Relaxed crystal structures

Sc6Pd16Ge7 (Fm-3m), relaxed in r2SCAN:
{"group": "Fm-3m", "cell": {"a": 12.356}, "sites": [["Sc", "24e", 0.2174, 0, 0], ["Pd", "32f", 0.1609, 0.1609, 0.1609], ["Pd", "32f", 0.3825, 0.3825, 0.3825], ["Ge", "4b", 0.5, 0.5, 0.5], ["Ge", "24d", 0, 0.25, 0.25]]}

Zr6Pd16Zn7 (Fm-3m), relaxed in r2SCAN:
{"group": "Fm-3m", "cell": {"a": 12.297}, "sites": [["Zr", "24e", 0.2049, 0, 0], ["Pd", "32f", 0.1606, 0.1606, 0.1606], ["Pd", "32f", 0.3811, 0.3811, 0.3811], ["Zn", "4b", 0.5, 0.5, 0.5], ["Zn", "24d", 0, 0.25, 0.25]]}

Hf6Pd16Al7 (Fm-3m), relaxed in r2SCAN:
{"group": "Fm-3m", "cell": {"a": 12.264}, "sites": [["Hf", "24e", 0.2009, 0, 0], ["Pd", "32f", 0.1615, 0.1615, 0.1615], ["Pd", "32f", 0.3825, 0.3825, 0.3825], ["Al", "4b", 0.5, 0.5, 0.5], ["Al", "24d", 0, 0.25, 0.25]]}

Hf6Pd16Al7 (Fm-3m), relaxed in LDA:
{"group": "Fm-3m", "cell": {"a": 12.091}, "sites": [["Hf", "24e", 0.2009, 0, 0], ["Pd", "32f", 0.1616, 0.1616, 0.1616], ["Pd", "32f", 0.3824, 0.3824, 0.3824], ["Al", "4b", 0.5, 0.5, 0.5], ["Al", "24d", 0, 0.25, 0.25]]}

Hf6Pd16Si7 (Fm-3m), relaxed in LDA:
{"group": "Fm-3m", "cell": {"a": 11.958}, "sites": [["Hf", "24e", 0.2022, 0, 0], ["Pd", "32f", 0.163, 0.163, 0.163], ["Pd", "32f", 0.3839, 0.3839, 0.3839], ["Si", "4b", 0.5, 0.5, 0.5], ["Si", "24d", 0, 0.25, 0.25]]}

Hf6Pd16Si7 (Fm-3m), relaxed in r2SCAN:
{"group": "Fm-3m", "cell": {"a": 12.113}, "sites": [["Hf", "24e", 0.2023, 0, 0], ["Pd", "32f", 0.1629, 0.1629, 0.1629], ["Pd", "32f", 0.384, 0.384, 0.384], ["Si", "4b", 0.5, 0.5, 0.5], ["Si", "24d", 0, 0.25, 0.25]]}

Hf6Pd16AlSi6 (Fm-3m), relaxed in r2SCAN:
{"group": "Fm-3m", "cell": {"a": 12.136}, "sites": [["Hf", "24e", 0.2043, 0, 0], ["Pd", "32f", 0.1621, 0.1621, 0.1621], ["Pd", "32f", 0.3823, 0.3823, 0.3823], ["Al", "4b", 0.5, 0.5, 0.5], ["Si", "24d", 0, 0.25, 0.25]]}

Zr6Pd16Si7 (Fm-3m), relaxed in r2SCAN:
{"group": "Fm-3m", "cell": {"a": 12.166}, "sites": [["Zr", "24e", 0.2048, 0, 0], ["Pd", "32f", 0.1637, 0.1637, 0.1637], ["Pd", "32f", 0.384, 0.384, 0.384], ["Si", "4b", 0.5, 0.5, 0.5], ["Si", "24d", 0, 0.25, 0.25]]}

Hf6Pd16Ge7 (Fm-3m), relaxed in LDA:
{"group": "Fm-3m", "cell": {"a": 12.115}, "sites": [["Hf", "24e", 0.2018, 0, 0], ["Pd", "32f", 0.162, 0.162, 0.162], ["Pd", "32f", 0.3835, 0.3835, 0.3835], ["Ge", "4b", 0.5, 0.5, 0.5], ["Ge", "24d", 0, 0.25, 0.25]]}

ScHf5Pd16Si7 (I4mm), relaxed in LDA:
{"group": "I4mm", "cell": {"a": 8.46, "c": 11.946}, "sites": [["Sc", "2a", 0, 0, 0.2021], ["Hf", "2a", 0, 0, 0.7996], ["Hf", "8c", 0.2021, 0.2021, -0.0008], ["Pd", "8d", 0.3259, 0, 0.1625], ["Pd", "8d", 0.326, 0, 0.8365], ["Pd", "8d", 0.2334, 0, 0.3842], ["Pd", "8d", 0.2317, 0, 0.6161], ["Si", "2a", 0, 0, 0.4986], ["Si", "4b", 0, 0.5, 0], ["Si", "8c", 0.2492, 0.2492, 0.2497]]}

Sc2Hf4Pd16Si7 (P4/mmm), relaxed in LDA:
{"group": "P4/mmm", "cell": {"a": 8.453, "c": 11.972}, "sites": [["Hf", "2g", 0, 0, 0.2014], ["Hf", "4j", 0.2021, 0.2021, 0], ["Hf", "2h", 0.5, 0.5, 0.295], ["Sc", "4k", 0.2993, 0.2993, 0.5], ["Pd", "8s", 0.3252, 0, 0.1625], ["Pd", "8t", 0.1731, 0.5, 0.3363], ["Pd", "8s", 0.2324, 0, 0.3833], ["Pd", "8t", 0.2677, 0.5, 0.116], ["Si", "1b", 0, 0, 0.5], ["Si", "1c", 0.5, 0.5, 0], ["Si", "2f", 0, 0.5, 0], ["Si", "2e", 0, 0.5, 0.5], ["Si", "8r", 0.2499, 0.2499, 0.2517]]}

ScHf5Pd16Si7 (P4/mmm), relaxed in r2SCAN:
{"group": "P4/mmm", "cell": {"a": 8.573, "c": 12.102}, "sites": [["Hf", "2g", 0, 0, 0.202], ["Hf", "4j", 0.2018, 0.2018, 0], ["Sc", "2h", 0.5, 0.5, 0.3001], ["Hf", "4k", 0.297, 0.297, 0.5], ["Pd", "8s", 0.3252, 0, 0.1627], ["Pd", "8t", 0.1736, 0.5, 0.3368], ["Pd", "8s", 0.2321, 0, 0.384], ["Pd", "8t", 0.2671, 0.5, 0.1155], ["Si", "1b", 0, 0, 0.5], ["Si", "1c", 0.5, 0.5, 0], ["Si", "2f", 0, 0.5, 0], ["Si", "2e", 0, 0.5, 0.5], ["Si", "8r", 0.2509, 0.2509, 0.2498]]}

ScHf5Pd16Si7 (I4mm), relaxed in r2SCAN:
{"group": "I4mm", "cell": {"a": 8.573, "c": 12.102}, "sites": [["Sc", "2a", 0, 0, 0.2021], ["Hf", "2a", 0, 0, 0.8001], ["Hf", "8c", 0.2025, 0.2025, -0.0008], ["Pd", "8d", 0.3258, 0, 0.1625], ["Pd", "8d", 0.326, 0, 0.8367], ["Pd", "8d", 0.2334, 0, 0.3844], ["Pd", "8d", 0.2315, 0, 0.616], ["Si", "2a", 0, 0, 0.4986], ["Si", "4b", 0, 0.5, 0.0001], ["Si", "8c", 0.2496, 0.2496, 0.2496]]}

ScHf5Pd16Si7 (Pmm2), relaxed in r2SCAN:
{"group": "Pmm2", "cell": {"a": 8.564, "b": 12.125, "c": 8.566}, "sites": [["Hf", "2g", 0, 0.2015, 0], ["Hf", "2e", 0.2017, 0, 0.2013], ["Hf", "2e", 0.2022, 0, 0.7974], ["Hf", "2h", 0.5, 0.2964, 0.5008], ["Sc", "2f", 0.2973, 0.5, 0.2977], ["Hf", "2f", 0.3002, 0.5, 0.701], ["Pd", "4i", 0.3253, 0.1626, -0.0006], ["Pd", "2g", 0, 0.1627, 0.3253], ["Pd", "2g", 0, 0.1625, 0.6745], ["Pd", "4i", 0.1738, 0.3368, 0.5002], ["Pd", "2h", 0.5, 0.3365, 0.1733], ["Pd", "2h", 0.5, 0.3365, 0.8265], ["Pd", "4i", 0.2319, 0.3836, -0.0017], ["Pd", "2g", 0, 0.3827, 0.2321], ["Pd", "2g", 0, 0.3845, 0.7679], ["Pd", "4i", 0.2681, 0.1159, 0.4995], ["Pd", "2h", 0.5, 0.1159, 0.2676], ["Pd", "2h", 0.5, 0.1159, 0.7314], ["Si", "1b", 0, 0.5, 0.0024], ["Si", "1c", 0.5, 0, 0.4996], ["Si", "1a", 0, 0, 0.499], ["Si", "1c", 0.5, 0, -0.0004], ["Si", "1b", 0, 0.5, 0.4994], ["Si", "1d", 0.5, 0.5, 0.001], ["Si", "4i", 0.2505, 0.2507, 0.2499], ["Si", "4i", 0.2499, 0.2504, 0.7495]]}

Zr6Pd16Si7 (R3m), relaxed in r2SCAN:
{"group": "R3m", "cell": {"a": 8.63, "c": 21.2}, "sites": [["Zr", "9b", 0.133, 0.867, 0.0683], ["Zr", "9b", 0.8593, 0.1407, 0.9294], ["Si", "3a", 0, 0, 0.168], ["Pd", "3a", 0, 0, 0.8372], ["Pd", "9b", 0.7831, 0.2169, 0.054], ["Pd", "9b", 0.2172, 0.7828, 0.9464], ["Pd", "3a", 0, 0, 0.3819], ["Pd", "3a", 0, 0, 0.623], ["Pd", "9b", 0.4913, 0.5087, 0.1253], ["Pd", "9b", 0.497, 0.503, 0.8684], ["Pd", "3a", 0, 0, 0.5049], ["Si", "9b", 0.8295, 0.1705, 0.1656], ["Si", "9b", 0.1654, 0.8346, 0.3347]]}
